Relaxed point defects in Ba3SnP3 (P21/c)

Each is one defect in a periodic cell, named by the atoms that it adds and removes. Nearby atoms may have rearranged, and its site needn't be the most stable one. Unless it was free, the lattice is the bulk crystal's, which may come from another functional.

P in place of one Ba atom (Ba23P25Sn8, charge -5), relaxed in r2SCAN+rVV10:
56
Lattice="5.2814 0 7.864 0 12.6974 0 -12.356 0 7.869" pbc="T T T"
Ba 0.021 1.929 0.07
Ba -2.981 0.919 2.407
P 0.379 6.202 2.76
Sn 1.687 0.051 2.942
P 0.849 10.403 3.005
P -4.494 6.828 3.449
P -0.026 1.834 3.475
Ba -1.746 8.522 3.499
Ba -1.779 4.424 3.984
P -3.431 11.103 4.458
Ba 2.07 8.038 4.782
P -4.47 2.549 4.888
Sn -5.186 0.117 4.995
Ba -6.342 8.921 5.426
Ba -0.309 11.738 5.597
Ba -4.888 5.53 6.341
Ba -7.675 2.616 6.394
Ba 1.2 2.591 6.442
Sn -0.16 6.274 6.715
P -9.322 9.02 6.694
P -1.07 8.71 6.766
P -10.28 4.113 7.238
Sn -9.179 6.455 7.185
P -6.204 12.341 7.211
P -1.949 4.613 7.365
Ba 4.725 5.791 7.432
P 2.714 12.377 7.374
Ba -3.556 10.534 7.765
Ba -3.566 2.042 7.917
P 2.895 8.272 8.074
P -0.743 0.496 8.51
P -5.239 7.991 8.496
P -9.584 0.301 8.588
P -6.135 3.851 8.856
P 2.47 3.922 8.915
Sn 1.56 6.327 8.983
Sn -6.971 6.24 9.163
P -10.874 7.444 9.221
Ba 0.597 10.162 9.177
Ba -2.167 7.157 9.517
Ba -8.512 9.703 9.59
Ba -6.761 0.861 10.188
Ba -0.719 3.793 10.324
Ba -9.612 4.141 10.355
P -2.491 10.212 10.749
Sn -1.83 12.647 10.697
P -3.603 1.639 11.208
P -7.631 6.56 11.622
Ba -5.158 8.503 11.734
Ba -5.342 4.228 11.957
P -6.945 11.07 12.321
P -2.64 6.005 12.681
P -8.076 2.536 12.799
Sn -8.705 0.067 12.966
Ba -3.932 11.876 13.481
Ba -6.988 10.146 15.61

P in place of one Ba atom (Ba23P25Sn8, charge -2, atomic moments summing to 0.4 μB), relaxed in r2SCAN+rVV10:
56
Lattice="5.2814 0 7.864 0 12.6974 0 -12.356 0 7.869" pbc="T T T"
Ba -3.063 0.845 2.178
Sn 1.713 12.552 2.772
P 0.979 10.159 2.946
P -0.043 1.581 3.149
P -4.6 7.012 3.248
Ba -1.699 8.488 3.94
Ba -1.445 3.916 4.446
P 0.81 6.153 4.521
P -3.369 11.116 4.48
P -4.532 2.546 4.834
Sn -5.176 0.099 4.961
Ba 2.55 8.982 5.373
Ba -6.32 9.066 5.364
Ba -0.231 12.115 5.601
Ba -4.982 5.504 6.108
Ba 3.523 5.245 6.172
Ba -7.792 2.604 6.289
Sn -8.966 6.396 6.767
Sn -0.137 6.416 6.822
P -9.682 8.821 6.882
P -0.827 8.855 6.973
P -6.272 12.27 7.136
P 2.636 11.965 7.181
P -10.755 4.67 7.278
P -2.083 4.884 7.422
P 1.902 2.923 7.646
Ba -12.247 10.589 7.803
Ba -3.46 10.632 7.777
Ba -3.656 2.132 7.903
P -9.588 0.371 8.446
P -5.339 8.023 8.388
P 3.57 8.121 8.38
P -0.945 0.374 8.507
P -6.322 3.814 8.775
Sn -7.048 6.229 8.924
Sn 1.855 6.463 9.007
P 2.777 4.048 9.21
Ba -8.101 10.011 9.274
Ba 0.776 10.126 9.294
Ba -11.145 7.14 9.405
Ba -2.297 7.275 9.514
Ba -0.517 3.597 9.929
Ba -6.606 0.769 10.135
Ba -9.612 3.59 10.319
Sn -1.902 12.601 10.722
P -2.734 10.21 10.856
P -8.125 6.673 11.133
P -3.632 1.672 11.199
Ba -5.385 4.275 11.804
Ba -5.375 8.378 11.762
P -7.054 10.976 12.282
P -2.644 5.958 12.428
P -7.805 2.377 12.638
Sn -8.789 0.063 12.881
Ba -4.07 11.833 13.339
Ba -7.098 2.056 15.663

P in place of one Ba atom (Ba23P25Sn8, charge -4, atomic moments summing to 0.5 μB), loosely relaxed in r2SCAN+rVV10:
56
Lattice="5.2814 0 7.864 0 12.6974 0 -12.356 0 7.869" pbc="T T T"
P 1.26 7.939 1.985
Ba -2.908 0.967 2.425
Sn 1.54 0.014 2.835
P 0.989 10.025 2.961
P 0.435 6.259 3.088
P 0.041 1.999 3.417
P -4.479 6.789 3.499
Ba -1.764 8.511 3.621
Ba -1.872 4.423 4.041
P -3.377 11.16 4.452
P -4.523 2.538 4.88
Sn -5.205 0.101 4.962
Ba 2.281 8.032 5.04
Ba -6.331 8.913 5.375
Ba -0.16 11.656 5.538
Ba -7.725 2.553 6.328
Ba -4.89 5.476 6.343
Ba 1.16 2.645 6.446
Sn -0.153 6.277 6.711
P -9.491 8.854 6.675
P -0.986 8.74 6.82
Sn -8.937 6.393 6.879
P -6.263 12.257 7.15
P -10.262 4.275 7.266
P -1.955 4.629 7.385
P 2.734 12.431 7.371
Ba -3.52 10.559 7.715
Ba 5.267 2.036 7.843
Ba 4.913 6.055 7.841
Ba -3.571 2.042 7.903
P 2.908 8.359 8.222
P -5.237 7.968 8.405
P -9.69 0.23 8.501
P -0.748 0.504 8.456
P -6.229 3.81 8.81
P 2.558 4.015 8.884
Sn 1.545 6.373 9.001
Sn -6.965 6.216 9.089
Ba 0.619 10.236 9.25
Ba -2.157 7.193 9.455
Ba -8.405 9.58 9.528
Ba -6.801 0.768 10.125
Ba -0.744 3.814 10.311
Ba -9.627 4.076 10.422
P -2.515 10.206 10.735
Sn -1.833 12.644 10.652
P -3.651 1.586 11.182
P -7.645 6.538 11.498
Ba -5.192 8.475 11.636
Ba -5.424 4.189 11.93
P -7.023 10.975 12.299
P -2.588 5.924 12.499
P -8.072 2.428 12.705
Sn -8.772 12.694 12.902
Ba -3.974 11.787 13.411
Ba -7.055 10.292 15.648

P in place of one Ba atom (Ba23P25Sn8, charge -6, atomic moments summing to 0.5 μB), relaxed in r2SCAN+rVV10:
56
Lattice="5.2814 0 7.864 0 12.6974 0 -12.356 0 7.869" pbc="T T T"
Ba 0.012 1.866 0.078
Ba -2.992 0.939 2.403
P 0.373 6.185 2.813
Sn 1.679 0.036 2.967
P 0.85 10.39 3.019
P -4.45 6.836 3.449
P -0.046 1.819 3.48
Ba -1.724 8.517 3.485
Ba -1.799 4.415 3.982
P -3.43 11.113 4.462
Ba 2.081 8.028 4.797
P -4.473 2.565 4.875
Sn -5.186 0.13 4.992
Ba -6.357 8.916 5.434
Ba -0.309 11.724 5.605
Ba -4.894 5.544 6.34
Ba 1.2 2.584 6.434
Ba -7.661 2.654 6.376
Sn -0.169 6.282 6.691
P -9.222 9.157 6.713
P -1.059 8.726 6.773
Sn -9.326 6.471 7.043
P -6.176 12.387 7.222
P -10.289 3.967 7.257
P -1.953 4.626 7.358
P 2.701 12.333 7.387
Ba 4.775 5.766 7.471
Ba -3.565 10.531 7.77
Ba -3.576 2.055 7.908
P 2.914 8.26 8.068
P -0.754 0.496 8.495
P -5.244 7.993 8.506
P -9.576 0.265 8.631
P -6.143 3.867 8.859
P 2.463 3.914 8.905
Sn 1.564 6.325 8.971
Sn -7.049 6.256 9.093
Ba 0.622 10.167 9.179
P -10.883 7.426 9.283
Ba -2.163 7.171 9.511
Ba -8.496 9.671 9.622
Ba -6.767 0.874 10.193
Ba -0.739 3.828 10.339
Ba -9.614 4.137 10.34
P -2.48 10.219 10.746
Sn -1.834 12.657 10.689
P -3.595 1.671 11.179
P -7.641 6.577 11.58
Ba -5.126 8.463 11.794
Ba -5.364 4.255 11.986
P -6.926 11.08 12.333
P -2.593 5.953 12.58
P -8.105 2.523 12.802
Sn -8.713 0.048 12.981
Ba -3.935 11.957 13.498
Ba -6.942 10.119 15.614

P in place of one Sn atom (Ba24P25Sn7, charge -1), relaxed in r2SCAN+rVV10:
56
Lattice="5.2814 0 7.864 0 12.6974 0 -12.356 0 7.869" pbc="T T T"
Ba -0.076 2.099 0.074
Ba -3.158 0.903 2.316
Sn 1.687 12.647 2.811
P 1.014 10.211 2.902
P -0.1 1.65 3.376
P -4.301 6.783 3.642
Ba -1.868 4.341 3.947
Ba -1.687 8.408 3.858
P 0.746 6.025 4.488
P -3.446 11.021 4.46
Sn -5.181 0.068 5.034
P -4.497 2.507 4.954
Ba -6.194 8.91 5.343
Ba 2.501 8.853 5.333
Ba -0.408 11.765 5.464
Ba -7.788 2.636 6.432
Ba 0.929 2.635 6.429
Ba -4.789 5.478 6.397
Ba 3.823 5.465 6.36
P -0.033 6.385 6.538
Sn -8.912 6.427 6.798
P -0.66 8.533 6.837
P -9.651 8.843 6.889
P -1.585 4.866 7.222
P -6.232 12.262 7.232
P 2.523 12.284 7.201
P -10.709 4.711 7.341
Ba -3.473 10.561 7.778
Ba -3.44 2.202 7.95
P -0.85 0.306 8.435
P 3.469 7.992 8.391
P -9.604 0.472 8.494
P -5.23 7.997 8.459
P 2.452 3.887 8.843
P -6.245 3.852 8.892
Sn -7.01 6.266 8.985
Sn 1.507 6.345 8.981
Ba 0.817 9.996 9.25
Ba -8.069 10.078 9.303
Ba -11.105 7.243 9.402
Ba -2.081 7.219 9.469
Ba -6.616 0.88 10.2
Ba -9.678 3.757 10.388
Ba -0.705 3.931 10.431
Sn -1.827 12.605 10.699
P -2.572 10.169 10.809
P -3.559 1.679 11.238
P -8.079 6.743 11.189
Ba -5.277 8.414 11.739
Ba -5.353 4.252 11.91
P -6.993 11.036 12.343
P -2.58 5.904 12.469
P -8.055 2.517 12.791
Sn -8.763 0.076 12.873
Ba -3.942 11.811 13.394
Ba -7.11 10.567 15.643

P in place of one Sn atom (Ba24P25Sn7, charge -3), loosely relaxed in r2SCAN+rVV10:
56
Lattice="5.2814 0 7.864 0 12.6974 0 -12.356 0 7.869" pbc="T T T"
Ba -3.111 0.949 2.331
Sn 1.688 12.604 2.848
P 1.056 10.162 2.987
P -0.024 1.704 3.317
P -4.496 6.761 3.325
Ba -1.914 4.243 3.837
Ba -1.785 8.387 4.007
P -3.46 11.104 4.511
P 0.775 5.814 4.785
P -4.543 2.508 4.893
Sn -5.245 0.077 5.029
Ba -6.242 8.803 5.292
Ba -0.418 12.017 5.588
Ba 2.046 8.715 5.72
P -1.003 6.089 6.122
Ba -4.562 5.478 6.283
Ba 4.024 5.541 6.341
Ba -7.8 2.694 6.441
Ba 0.938 2.782 6.414
Sn -8.887 6.408 6.785
P -9.62 8.816 6.918
P -0.787 9.364 6.926
P -1.695 4.347 7.258
P -6.253 12.361 7.267
P 2.641 12.368 7.266
P -10.631 4.673 7.374
Ba -3.494 10.625 7.824
Ba -3.604 2.007 7.911
Ba 5.218 2.043 7.88
P -5.148 7.958 8.382
P -9.574 0.431 8.544
P 3.659 8.014 8.525
P -0.75 0.586 8.617
P 2.64 3.898 8.737
P -6.147 3.857 8.822
Sn 1.649 6.338 8.791
Sn -6.947 6.242 8.92
Ba -1.769 7.194 8.965
Ba 0.799 10.146 9.358
Ba -8.111 10.016 9.456
Ba -11.042 7.177 9.56
Ba -6.622 0.872 10.228
Ba -9.705 3.692 10.414
Ba -0.883 3.801 10.409
Sn -1.86 12.633 10.73
P -2.544 10.19 10.828
P -8.005 6.742 11.152
P -3.621 1.674 11.3
Ba -5.144 8.391 11.678
Ba -5.333 4.272 11.857
P -2.569 5.933 12.43
P -6.889 11.071 12.372
P -7.987 2.522 12.741
Sn -8.725 0.061 12.887
Ba -3.869 11.799 13.457
Ba -7.058 10.521 15.652

P in place of one Sn atom (Ba24P25Sn7, charge -5), loosely relaxed in r2SCAN+rVV10:
56
Lattice="5.2814 0 7.864 0 12.6974 0 -12.356 0 7.869" pbc="T T T"
Ba 0.002 2.043 0.037
Ba -3.115 0.985 2.339
Sn 1.695 12.584 2.845
P 1.086 10.127 2.966
P 0.001 1.725 3.308
P -4.441 6.719 3.437
Ba -1.97 4.286 3.903
Ba -1.721 8.384 4.025
P -3.413 11.166 4.51
P 0.785 5.817 4.831
P -4.614 2.546 4.915
Sn -5.255 0.09 5.03
Ba -6.359 8.601 5.208
Ba 2.209 8.667 5.65
Ba -0.335 12.029 5.623
P -0.982 6.107 6.166
Ba 0.94 2.861 6.423
Ba -7.858 2.639 6.468
Ba -4.66 5.478 6.469
Ba 4.173 5.504 6.523
Sn -8.643 6.272 6.465
P -9.525 8.732 6.84
P -0.719 9.374 6.9
P -1.75 4.354 7.251
P -10.469 4.613 7.33
P 2.691 12.308 7.329
P -6.217 12.394 7.303
Ba -3.521 10.554 7.763
Ba -3.668 2.023 7.938
P -5.309 8.018 8.357
P -9.592 0.319 8.503
P -0.756 0.651 8.602
P 3.704 7.967 8.585
P 2.617 3.888 8.798
P -6.328 3.884 8.87
Sn 1.648 6.33 8.856
Ba -1.774 7.221 8.962
Sn -7.206 6.336 9.088
Ba -8.002 9.975 9.356
Ba 0.839 10.139 9.358
Ba -10.798 7.202 9.493
Ba -6.709 0.919 10.234
Ba -0.956 3.835 10.421
Ba -9.66 3.891 10.486
Sn -1.858 12.643 10.701
P -2.467 10.194 10.762
P -3.654 1.637 11.286
P -7.931 6.846 11.576
Ba -5.158 8.409 11.621
P -3.006 6.057 11.742
Ba -5.463 4.237 11.843
P -6.886 11.14 12.364
P -8.113 2.519 12.803
Sn -8.749 0.055 12.925
Ba -3.828 11.718 13.415
Ba -6.982 10.468 15.62

P in place of one Sn atom (Ba24P25Sn7, charge -2, atomic moments summing to 0.5 μB), loosely relaxed in r2SCAN+rVV10:
56
Lattice="5.2814 0 7.864 0 12.6974 0 -12.356 0 7.869" pbc="T T T"
Ba -3.11 0.914 2.295
Sn 1.699 12.612 2.84
P 1.045 10.173 2.972
P -0.046 1.67 3.346
P -4.486 6.748 3.332
Ba -1.896 4.282 3.797
Ba -1.82 8.403 3.885
P -3.479 11.065 4.476
P 0.781 5.864 4.825
P -4.45 2.531 4.905
Sn -5.203 0.107 5.021
Ba -6.236 8.855 5.328
Ba -0.43 11.873 5.532
Ba 2.173 8.726 5.62
P -1.02 6.227 6.062
Ba -4.588 5.519 6.299
Ba 0.902 2.764 6.406
Ba 3.996 5.492 6.367
Ba -7.787 2.697 6.461
Sn -8.887 6.42 6.798
P -9.611 8.834 6.928
P -0.79 9.038 6.88
P 2.591 12.308 7.228
P -1.644 4.566 7.333
P -6.204 12.381 7.258
P -10.629 4.673 7.375
Ba -3.471 10.6 7.805
Ba 5.225 2.042 7.894
Ba -3.571 2.074 7.929
P -5.177 7.99 8.425
P -9.556 0.453 8.543
P -0.79 0.479 8.543
P 3.637 7.994 8.488
P 2.595 3.856 8.749
P -6.145 3.879 8.841
Sn 1.596 6.324 8.769
Sn -6.964 6.26 8.951
Ba -1.9 7.214 9.232
Ba 0.783 10.101 9.293
Ba -8.103 10.042 9.446
Ba -11.041 7.186 9.535
Ba -6.593 0.871 10.235
Ba -9.675 3.687 10.405
Ba -0.817 3.778 10.42
Sn -1.849 12.638 10.723
P -2.542 10.198 10.832
P -8.042 6.736 11.181
P -3.584 1.697 11.298
Ba -5.204 8.417 11.721
Ba -5.324 4.282 11.873
P -6.899 11.071 12.381
P -2.551 5.945 12.453
P -7.982 2.513 12.754
Sn -8.729 0.064 12.882
Ba -3.873 11.82 13.461
Ba -7.069 10.524 15.655

P in place of one Sn atom (Ba48P49Sn15, charge +1), relaxed in r2SCAN+rVV10:
112
Lattice="5.2814 -12.6974 7.864 5.2814 12.6974 7.864 -7.0746 0 15.733" pbc="T T T"
Sn 1.679 -0.081 2.838
P 0.915 -2.5 2.937
P -0.046 1.696 3.387
Ba 2.529 -3.731 5.337
Ba -0.445 -0.863 5.519
Ba 3.956 -7.216 6.277
Ba 4.014 5.473 6.285
Ba 1.012 2.628 6.417
P 2.561 -0.402 7.219
Ba 5.253 -10.609 7.924
Ba 5.258 2.085 7.927
P 3.576 -4.681 8.412
P 3.507 8.01 8.36
P -0.807 0.43 8.497
P 2.572 -8.845 8.841
P 2.539 3.888 8.819
Sn 1.824 -6.426 8.938
Sn 1.746 6.277 8.851
Ba 0.776 -2.619 9.271
Ba 2.18 0.872 10.195
Ba -0.784 3.733 10.394
Sn -1.85 -0.076 10.7
Sn 6.959 -0.08 10.699
P -2.61 -2.487 10.804
P 6.204 -2.501 10.817
P 0.777 -5.938 11.138
P 0.737 6.758 11.07
P -3.574 1.689 11.26
P 5.207 1.671 11.265
Ba 3.525 8.434 11.72
Ba 3.525 -8.408 11.833
Ba 3.534 -4.28 11.753
Ba 3.484 4.265 11.849
P 1.826 -1.693 12.34
P 6.234 5.954 12.425
P 6.186 -6.638 12.773
P 0.818 2.497 12.777
Sn 0.078 0.072 12.88
Ba -1.011 -3.721 13.2
Ba 7.841 -3.704 13.218
Ba -3.983 -0.872 13.38
Ba 4.852 -0.883 13.356
Ba 0.425 -7.183 14.11
Ba 0.415 5.483 14.127
Ba -2.546 2.609 14.314
Ba 6.251 2.615 14.313
Sn 5.188 6.431 14.631
P 5.189 -6.248 14.678
P 4.439 8.849 14.74
P 4.549 -4.143 14.786
P 3.663 -7.798 15.113
P -0.957 -0.406 15.087
P 7.825 -0.411 15.069
P 3.452 4.678 15.193
Ba 1.778 -2.105 15.657
Ba 1.763 10.615 15.656
Ba 1.785 -10.52 15.797
Ba 1.729 2.094 15.795
P 0.022 -4.65 16.251
P 4.458 0.354 16.341
P 0.009 8.025 16.267
P -4.338 0.405 16.372
P -0.882 -8.816 16.704
P -0.961 3.857 16.713
Sn -1.695 -6.42 16.812
Sn -1.73 6.271 16.821
Ba -2.771 -2.613 17.129
Ba 6.031 -2.624 17.151
Ba 3.028 -5.492 17.343
Ba 3.056 7.226 17.309
Ba -1.316 0.859 18.075
Ba 7.484 0.874 18.057
Ba -4.267 3.668 18.194
Ba 4.502 3.74 18.256
Sn 3.442 -0.068 18.573
P 2.689 -2.485 18.679
P -2.757 -5.952 19.011
P -2.806 6.735 19.03
P 1.713 1.689 19.142
Ba -0.005 -4.256 19.6
Ba -0.016 8.43 19.59
Ba -0.054 -8.437 19.747
Ba -0.027 4.254 19.728
P -1.737 -1.683 20.188
P 7.084 -1.68 20.182
P 2.7 -6.76 20.327
P 2.717 5.954 20.305
P -2.715 2.486 20.644
P 6.157 2.529 20.648
Sn -3.472 0.07 20.744
Sn 5.376 0.106 20.744
Ba 4.273 -3.74 21.063
Ba 1.3 -0.871 21.252
Ba 2.738 2.636 22.203
Sn 1.635 -6.275 22.521
Sn 1.664 6.426 22.508
P 0.885 -3.863 22.632
P 0.892 8.839 22.608
P 4.317 -0.362 22.943
P -0.101 -8.023 23.085
P -0.056 4.656 23.076
Ba -1.771 -2.098 23.535
Ba -1.78 10.603 23.518
P 0.938 0.403 24.234
Ba 2.507 -2.606 25.002
Ba -0.475 -5.486 25.234
Ba -0.484 7.222 25.179
Ba 3.956 0.883 25.933
Ba 0.939 3.738 26.13
P 3.554 -1.667 28.047
P 2.557 2.494 28.505
Sn 1.806 0.08 28.603
